Crystal record: Rb4BiAsSb4 (Fmm2)

Rb4BiAsSb4 was derived from Fr2AsP2 (Fmmm; itself a constructed crystal) by replacing 50% of the As by Bi in an ordered pattern, then replacing P by Sb, then replacing Fr by Rb.

Method
We optimised the atoms and lattice with plane-wave r2SCAN in our DFT code, keeping the symmetry. For comparison we relaxed it with the hybrid HSE06 (our DFT code) and PBEsol (our DFT code).

Computing times, on virtual CPUs of a shared Intel Xeon server
Method | k-points | One run
r2SCAN (our DFT code) | 4×4×4 | 3.4 min on 2 CPUs
PBEsol (our DFT code) | 4×4×4 | 2.9 min on 2 CPUs
TPSSh (VASP) | 2×2×2 | not given
HSE06 (our DFT code) | 2×2×2 | 2.2 min on 2 CPUs
One run is the wall time to compute the 10-atom cell from scratch, at fixed geometry with those k-points, plus any analysis of its bands, orbitals and charges, which differs between methods. Semilocal runs correct the energies, forces and stresses of HSE06 (our DFT code) for a coarse k-mesh, and a single run's time leaves them out.

Spin-orbit coupling is left out of the properties listed below, though the crystal holds Bi and Sb. The HSE06 k-mesh is coarse, which can put its gap about 0.05 eV off.

Properties
Band gap (eV): r2SCAN gives 0.37, HSE06 gives 0.57, PBEsol gives 0.03
Formation energy (eV/atom): r2SCAN gives −0.462, HSE06 gives −0.374, PBEsol gives −0.306
Volume per atom (Å³): r2SCAN gives 42.98, HSE06 gives 43.82, PBEsol gives 39.45
Harmonic-mean electron mass (m_e): r2SCAN gives 0.594, HSE06 gives 0.740
Harmonic-mean hole mass (m_e): r2SCAN gives 0.36, HSE06 gives 0.39

In r2SCAN the gap is direct; the valence edge is mainly Sb p.

Stability
At 0 K, r2SCAN finds no imaginary vibration at the zone centre, though PBEsol finds almost no stiffness against one strain.

Structure
data_Rb4BiAsSb4
_symmetry_space_group_name_H-M 'Fmm2'
_symmetry_Int_Tables_number 42
_cell_length_a 9.514
_cell_length_b 11.04
_cell_length_c 16.367
_cell_angle_alpha 90
_cell_angle_beta 90
_cell_angle_gamma 90
loop_
_atom_site_label
_atom_site_fract_x
_atom_site_fract_y
_atom_site_fract_z
Sb1 0.2418 0 0.0824
Sb2 0.2409 0 0.4126
Bi1 0 0 0.6745
As1 0 0 0.3384
Rb1 0.25 0.25 0.2504
Rb2 0 0.2453 0.4983